Relaxed surfaces of ZnSnSb2 (I-42d)

Miller indices refer to the conventional cell with roughly a = 6.3 Å, c = 12.6 Å. A slab's termination, or an adsorbate's site, needn't be the most stable one. Unless it was free, the lattice is the bulk crystal's, which may come from another functional.

A (101) slab (24 Sb, 12 Sn and 12 Zn atoms), relaxed in r2SCAN+rVV10 with the first 26 atoms held:
48
Lattice="6.2786 0 0 0 14.0802 0 0 0 31.1394" pbc="T T F"
Sn 0 1.42 11.355
Sn 3.139 8.46 11.355
Sb 1.57 6.276 12.207
Sb 4.709 13.316 12.207
Zn 3.139 4.24 12.76
Zn 0 11.28 12.76
Sb 1.737 2.13 13.462
Sb 4.876 9.17 13.462
Zn 3.139 0.02 14.165
Zn 0 7.06 14.165
Sb 4.709 5.025 14.718
Sb 1.57 12.065 14.718
Sn 0 2.84 15.57
Sn 3.139 9.881 15.57
Sb 4.542 0.73 16.272
Sb 1.402 7.771 16.272
Sn 3.139 5.661 16.975
Sn 0 12.701 16.975
Sb 1.57 3.476 17.827
Sb 4.709 10.516 17.827
Zn 3.139 1.441 18.38
Zn 0 8.481 18.38
Sb 4.876 6.371 19.082
Sb 1.737 13.411 19.082
Zn 0 4.261 19.785
Zn 3.139 11.301 19.785
Sb 4.408 11.877 7.486
Sb 2.169 5.714 7.805
Zn 6.174 13.563 8.088
Zn 5.66 10.02 8.835
Zn 2.852 3.445 8.86
Sb 4.402 7.555 8.965
Sb 1.697 0.981 9.097
Sn 0.16 5.743 9.852
Sn 3.143 12.672 9.906
Sb 1.319 10.524 10.585
Sb 4.701 3.615 10.658
Sb 4.55 2.325 20.433
Sb 1.607 9.275 20.37
Sn 6.213 0.109 21.166
Sn 3.266 7.127 21.241
Sb 4.789 11.767 21.787
Sb 1.222 5.248 21.889
Zn 3.063 13.24 22.943
Sn 3.141 3.106 22.96
Sn 0.436 9.749 22.959
Sb 5.459 7.008 23.168
Sb 1.308 0.889 23.528

A (110) slab (12 Sb, 6 Sn and 6 Zn atoms), relaxed in r2SCAN+rVV10:
24
Lattice="7.7083 0 0 -2.5942 7.2586 0 0 0 25.6156" pbc="T T F"
Sb 2.391 6.334 6.92
Sb -0.034 2.829 7.052
Sn 7.364 0.131 7.765
Zn 2.271 3.895 7.819
Zn 1.477 7.16 9.285
Sb 3.846 2.547 9.403
Sn -1.244 3.606 9.484
Sb -1.075 6.425 9.596
Sb 2.697 6.361 11.504
Zn -2.525 7.22 11.698
Sb -0.014 2.582 11.822
Sn 2.644 3.545 11.761
Sb -1.311 6.211 13.794
Zn -1.228 3.591 13.917
Sn 1.347 7.175 13.854
Sb 3.994 2.732 14.111
Sb 0.222 2.796 16.019
Sn -2.542 7.235 16.132
Sb 2.549 6.177 16.212
Zn 2.774 3.531 16.331
Zn 3.568 0.266 17.796
Sn 6.067 3.76 17.851
Sb -1.331 6.458 18.564
Sb 3.688 2.705 18.695

A (101) slab (12 Sb, 6 Sn and 6 Zn atoms), relaxed in r2SCAN+rVV10 with the first 12 atoms held:
24
Lattice="6.2786 0 0 -3.1393 7.0401 0 0 0 30.437" pbc="T T F"
Sb 1.57 6.276 11.505
Zn 3.139 4.24 12.057
Sb 1.737 2.13 12.76
Zn 3.139 0.02 13.462
Sb -1.57 5.025 14.015
Sn 0 2.84 14.867
Sb 4.542 0.73 15.57
Sn 3.139 5.661 16.272
Sb 1.57 3.476 17.124
Zn 3.139 1.441 17.677
Sb -1.402 6.371 18.38
Zn 0 4.261 19.082
Sb 2.167 5.547 7.183
Sb 1.335 0.611 8.243
Zn 2.663 3.168 8.195
Sn 0.114 5.7 9.153
Sb 4.627 3.522 9.936
Sn 0.032 1.37 10.641
Sb 4.608 2.289 19.688
Sn 0.007 0.161 20.465
Sb 1.631 4.857 21.07
Sn 3.45 2.931 22.291
Zn -0.105 6.213 22.327
Sb 1.33 0.952 22.852

A (112) slab (12 Sb, 6 Sn and 6 Zn atoms), relaxed in r2SCAN+rVV10 with the first 8 atoms held:
24
Lattice="7.7083 0 0 0 8.8793 0 0 0 22.5426" pbc="T T F"
Sb 5.229 4.321 10.769
Sb 1.374 6.778 10.769
Sb 5.092 0.118 10.963
Sb 1.238 2.102 10.963
Zn 2.594 0 11.773
Zn 6.448 2.22 11.773
Sn 2.594 4.44 11.773
Sn 6.448 6.659 11.773
Sb 3.922 2.223 6.903
Sb 0.068 8.876 6.903
Sb 7.689 4.608 7.766
Sb 3.835 6.491 7.766
Sn 5.229 0.025 8.126
Sn 1.375 2.195 8.126
Zn 5.137 4.222 8.073
Zn 1.282 6.877 8.073
Sb 2.434 0.069 14.397
Sb 6.288 2.151 14.397
Sb 2.499 4.451 14.597
Sb 6.353 6.648 14.597
Zn 7.597 4.357 14.745
Zn 3.743 6.742 14.745
Sn 7.66 0.049 15.815
Sn 3.805 2.171 15.815

A (211) slab (16 Sb, 8 Sn and 8 Zn atoms), relaxed in r2SCAN+rVV10 with the first 12 atoms held:
32
Lattice="7.7083 0 0 0.0372 11.7583 0 0 0 25.0461" pbc="T T F"
Zn 6.448 5.883 10.566
Sb 3.95 6.679 10.762
Zn 5.151 1.684 11.251
Sb 2.653 2.39 11.667
Sn 3.891 9.244 11.936
Sb 1.257 10.129 12.425
Sn 2.594 5.045 12.621
Sb 7.668 6.019 12.891
Zn 1.297 0.846 13.307
Sb 6.507 1.642 13.503
Zn 0.037 8.406 13.992
Sb 5.247 9.112 14.407
Sb 2.617 4.303 7.274
Sn 5.469 4.59 7.293
Sb 1.039 0.058 7.825
Sb 7.469 7.366 8.607
Zn 3.374 11.217 8.635
Zn 2.096 6.316 8.876
Sn 1.348 2.608 9.161
Sb 6.373 3.368 9.674
Sn 0.169 9.896 9.779
Sb 5.293 11.019 10.262
Sn 6.45 4.159 14.753
Sb 3.758 5.162 15.215
Sn 5.316 0.014 15.387
Sb 2.709 0.998 15.572
Zn 3.318 7.787 15.568
Zn 2.085 3.425 16.266
Sb 0.979 8.218 16.561
Sn 1.096 10.945 16.802
Sb 7.451 3.559 17.374
Sb 6.671 0.797 17.806

A (213) slab (20 Sb, 10 Sn and 10 Zn atoms), relaxed in r2SCAN+rVV10 with the first 14 atoms held:
40
Lattice="7.7083 0 0 2.557 13.8046 0 0 0 25.5982" pbc="T T F"
Sn 5.151 7.613 10.871
Sb 7.65 12.223 11.287
Sn 9.005 9.754 11.455
Sb 1.238 0.332 11.809
Zn 5.151 11.896 12.039
Sb 5.229 2.525 12.206
Zn 6.448 0.233 12.622
Sb 1.374 4.895 12.852
Sn 2.594 2.375 13.206
Sb 5.092 6.986 13.622
Sn 6.448 4.517 13.789
Sb 8.947 8.899 14.143
Zn 2.594 6.659 14.373
Sb 5.229 11.092 14.54
Sb 6.358 11.257 6.731
Sb 2.551 13.264 7.372
Sb 3.935 1.708 8.137
Zn 7.155 9.389 8.179
Zn 4.174 11.378 8.173
Sn 7.694 12.984 8.551
Sn 1.335 1.227 9.121
Sb 3.948 5.846 9.076
Sb 7.617 3.631 9.505
Zn 4.982 3.53 9.731
Sb 7.838 7.68 9.947
Zn 1.668 5.408 10.198
Sb 3.931 10.161 10.492
Zn 6.437 8.814 14.893
Sb 8.892 13.413 15.188
Sn 2.564 10.954 15.529
Sb 2.682 1.549 15.935
Zn 7.791 1.549 16.119
Sb 6.584 3.833 16.534
Sn 6.434 12.772 16.596
Zn 4.004 3.657 16.701
Sb 2.657 5.858 16.912
Sb 7.005 8.34 17.437
Sn 3.979 8.181 17.85
Sb 9.458 9.95 18.139
Sn 7.869 5.719 18.379

A (213) slab (20 Sb, 10 Sn and 10 Zn atoms), relaxed in r2SCAN+rVV10 with the first 14 atoms held:
40
Lattice="7.7083 0 0 2.557 13.8046 0 0 0 25.5982" pbc="T T F"
Sn 5.151 7.613 10.871
Sb 7.65 12.223 11.287
Sn 9.005 9.754 11.455
Sb 1.238 0.332 11.809
Zn 5.151 11.896 12.039
Sb 5.229 2.525 12.206
Zn 6.448 0.233 12.622
Sb 1.374 4.895 12.852
Sn 2.594 2.375 13.206
Sb 5.092 6.986 13.622
Sn 6.448 4.517 13.789
Sb 8.947 8.899 14.143
Zn 2.594 6.659 14.373
Sb 5.229 11.092 14.54
Sb 6.381 11.299 6.726
Sb 2.575 13.29 7.374
Sb 3.954 1.731 8.132
Zn 7.168 9.422 8.168
Zn 4.199 11.398 8.178
Sn 7.718 13.01 8.561
Sn 1.356 1.246 9.133
Sb 3.953 5.848 9.067
Sb 7.633 3.65 9.503
Zn 5.006 3.543 9.741
Sb 7.831 7.696 9.929
Zn 1.671 5.444 10.197
Sb 3.931 10.159 10.483
Zn 6.442 8.797 14.954
Sb 8.887 13.424 15.189
Sn 2.554 10.964 15.524
Sb 2.682 1.565 15.937
Zn 7.788 1.56 16.121
Sb 6.606 3.857 16.537
Sn 6.426 12.784 16.597
Zn 4.03 3.666 16.688
Sb 2.644 5.841 16.909
Sb 6.995 8.37 17.516
Sn 3.944 8.254 17.685
Sb 9.415 9.978 18.141
Sn 7.891 5.717 18.401

A (001) slab (16 Sb, 8 Sn and 8 Zn atoms), relaxed in r2SCAN+rVV10:
32
Lattice="6.2786 0 0 0 12.5572 0 0 0 26.8828" pbc="T T F"
Sb 4.167 2.108 7.031
Sb 2.111 4.171 7.031
Sn 0 9.418 8.418
Sn 0 3.139 8.681
Zn 3.548 0.506 8.96
Zn 2.73 5.773 8.96
Sb 1.654 7.858 10.163
Sb 4.625 10.978 10.163
Sb 1.614 1.524 10.371
Sb 4.664 4.754 10.371
Zn 3.139 9.418 11.727
Zn 3.139 3.139 11.825
Sn 0.029 6.364 11.947
Sn 6.25 12.472 11.947
Sb 4.709 1.73 13.441
Sb 1.57 4.549 13.441
Sb 4.709 8.144 13.441
Sb 1.57 10.692 13.441
Sn 3.111 6.364 14.936
Sn 3.168 12.472 14.936
Zn 0 3.139 15.058
Zn 0 9.418 15.156
Sb 1.525 1.524 16.512
Sb 4.754 4.754 16.512
Sb 1.486 7.858 16.72
Sb 4.793 10.978 16.72
Zn 5.87 0.506 17.923
Zn 0.409 5.773 17.923
Sn 3.139 3.139 18.202
Sn 3.139 9.418 18.465
Sb 5.251 2.108 19.851
Sb 1.028 4.171 19.851

A (116) slab (24 Sb, 12 Sn and 12 Zn atoms), relaxed in r2SCAN+rVV10 with the first 16 atoms held:
48
Lattice="8.8793 0 0 0 14.7344 0 0 0 24.2987" pbc="T T F"
Sn 2.22 2.036 10.937
Zn 6.659 2.036 10.937
Sn 0 9.403 10.937
Zn 4.44 9.403 10.937
Sb 2.102 4.823 11.361
Sb 0.118 12.19 11.361
Sb 6.778 4.609 11.463
Sb 4.321 11.976 11.463
Zn 0 5.39 12.836
Sn 4.44 5.39 12.836
Zn 2.22 12.757 12.836
Sn 6.659 12.757 12.836
Sb 6.541 0.81 13.26
Sb 4.558 8.177 13.26
Sb 2.338 0.596 13.361
Sb 8.761 7.963 13.361
Sb 4.362 5.671 7.294
Sb 6.737 13.038 7.294
Sb 0.063 5.694 7.413
Sb 2.157 13.061 7.413
Sn 1.078 3.156 7.692
Sn 1.142 10.523 7.692
Zn 3.803 3.256 7.858
Zn 7.296 10.623 7.858
Sn 6.6 5.942 8.949
Zn 2.305 6.015 8.934
Sn 4.499 13.309 8.949
Zn 8.794 13.382 8.934
Sb 8.762 1.288 9.517
Sb 4.566 1.386 9.501
Sb 2.337 8.655 9.517
Sb 6.534 8.753 9.501
Zn 4.496 1.105 14.813
Sn 8.828 1.33 14.817
Zn 6.603 8.472 14.813
Sn 2.271 8.697 14.817
Sb 4.291 3.753 15.203
Sb 0.126 4.213 15.238
Sb 6.808 11.121 15.203
Sb 2.093 11.581 15.238
Sn 6.512 5.128 16.175
Zn 2.382 5.241 16.176
Sn 4.587 12.495 16.175
Zn 8.717 12.609 16.176
Sb 5.26 0.208 17.249
Sb 5.839 7.576 17.249
Sb 8.142 0.125 17.322
Sb 2.957 7.492 17.322

A (102) slab (20 Sb, 10 Sn and 10 Zn atoms), relaxed in r2SCAN+rVV10:
40
Lattice="6.2786 0 0 0 17.7908 0 0 0 23.4122" pbc="T T F"
Sb 1.548 8.877 6.898
Sb 1.491 4.46 7.004
Sb 1.429 13.228 6.963
Sb 1.411 17.743 7.094
Zn 2.74 6.703 7.674
Zn 2.743 11.064 7.686
Sn 2.797 15.412 7.831
Sn 2.871 2.187 7.861
Sb 4.868 11.272 9.232
Sn 0.167 8.922 9.314
Sb 4.655 6.723 9.448
Zn 0.268 13.332 9.377
Sn 0.091 4.488 9.479
Sb 5.011 15.515 9.538
Zn 0.165 17.727 9.495
Sb 4.902 2.075 9.728
Zn 3.201 6.717 11.636
Sn 3.314 11.151 11.592
Sb 1.665 0.064 11.668
Sb 1.844 4.456 11.706
Sb 1.665 8.847 11.745
Sb 1.535 13.351 11.706
Zn 3.201 2.194 11.776
Sn 3.314 15.551 11.82
Sb 4.902 6.836 13.684
Sn 0.091 4.423 13.934
Zn 0.165 8.975 13.917
Sb 5.011 11.187 13.874
Sb 4.655 2.189 13.964
Zn 0.268 13.37 14.035
Sn 0.167 17.781 14.098
Sb 4.868 15.431 14.18
Sn 2.871 6.725 15.552
Sn 2.797 11.29 15.581
Zn 2.74 2.208 15.738
Zn 2.743 15.638 15.727
Sb 1.411 8.96 16.318
Sb 1.491 4.451 16.408
Sb 1.429 13.474 16.449
Sb 1.548 0.035 16.515

A (111) slab (20 Sb, 10 Sn and 10 Zn atoms), relaxed in r2SCAN+rVV10 with the first 16 atoms held:
40
Lattice="8.8793 0 0 -4.4396 13.3619 0 0 0 24.3366" pbc="T T F"
Sb 2.102 5.972 10.281
Sb 6.778 5.893 10.504
Zn 0 7.419 10.915
Sn 4.44 7.419 10.915
Sb 4.558 2.263 11.327
Sb -0.118 2.184 11.55
Sn 2.22 3.709 11.962
Zn 6.659 3.709 11.962
Sb -2.338 11.915 12.374
Sb 2.338 11.837 12.597
Zn 0 0 13.009
Sn 4.44 0 13.009
Sb 0.118 8.206 13.421
Sb 4.321 8.128 13.644
Sn -2.22 9.653 14.056
Zn 2.22 9.653 14.056
Sb 4.336 3.497 6.931
Sb 0.09 3.551 7.002
Sb 2.226 13.233 7.996
Sn 6.579 4.514 8.092
Zn 2.267 4.48 8.154
Zn 4.727 1.524 8.699
Sn 0.027 1.381 8.826
Sb 2.518 0.071 8.876
Sb 4.484 9.558 9.046
Sb -0.132 9.679 9.725
Zn -2.367 11.043 9.847
Sn 2.274 11.133 9.877
Sb 6.665 4.308 14.534
Zn 4.5 5.705 14.57
Sb 2.207 4.461 14.717
Sn -0.113 6.079 15.322
Sb -0.11 0.805 15.543
Zn 2.189 1.984 15.574
Sb 4.418 0.686 15.742
Zn 0.006 11.537 16.466
Sn 4.294 11.556 16.513
Sn 6.596 2.361 16.664
Sb 2.076 9.961 16.74
Sb -2.191 10.092 16.832

A (103) slab (12 Sb, 6 Sn and 6 Zn atoms), relaxed in r2SCAN+rVV10 with the first 10 atoms held:
24
Lattice="6.2786 0 0 -3.1393 11.3316 0 0 0 24.411" pbc="T T F"
Sb -1.57 9.05 10.288
Sn 3.139 0.038 10.631
Sb 1.402 2.219 11.068
Sn 3.139 4.399 11.504
Sb 1.57 6.719 11.848
Zn 3.139 8.76 12.377
Sb 1.737 10.941 12.814
Zn 0 1.79 13.25
Sb 4.709 3.832 13.779
Sn 0 6.151 14.123
Sb 1.215 7.459 7.317
Sn 2.089 4.842 7.984
Sb 4.446 0.569 8.13
Sn 2.721 9.494 8.418
Zn -0.434 2.483 9.228
Sb 4.728 4.88 9.194
Zn 0.013 6.987 9.707
Sb -1.634 8.384 14.499
Sn -0.019 10.685 15.018
Zn 2.903 4.557 15.466
Sb 1.026 1.197 15.64
Zn 2.59 8.291 16.139
Sb 1.268 6.055 16.648
Sb 2.167 10.775 16.897

A (114) slab (16 Sb, 8 Sn and 8 Zn atoms), relaxed in r2SCAN+rVV10 with the first 16 atoms held:
32
Lattice="8.8793 0 0 4.4396 10.888 0 0 0 23.4098" pbc="T T F"
Sb 4.558 2.818 9.709
Zn 0 0 9.778
Sn 4.44 0 9.778
Sb 8.761 2.626 9.846
Sb 10.981 6.452 10.994
Sn 2.22 3.634 11.063
Zn 6.659 3.634 11.063
Sb 6.778 6.259 11.131
Sn 4.44 7.267 12.347
Zn 8.879 7.267 12.347
Sb 4.558 10.086 12.279
Sb 8.761 9.893 12.416
Zn 2.22 0.013 13.632
Sn 6.659 0.013 13.632
Sb 6.541 2.832 13.564
Sb 2.338 2.639 13.7
Sb 4.386 6.625 6.838
Sb 8.832 6.648 7.027
Sn 9.873 4.19 7.698
Zn 3.723 4.347 7.767
Sb 6.567 10.182 8.303
Zn 11.149 7.069 8.368
Sn 6.523 7.358 8.531
Sb 11.239 9.632 8.925
Zn 4.429 3.829 14.464
Sb 9.01 6.429 14.885
Sb 4.28 6.312 15.043
Sn 8.852 3.427 15.316
Sn 6.629 7.731 15.615
Zn 11.099 7.844 15.627
Sb 5.829 10.314 16.181
Sb 11.815 10.229 16.324
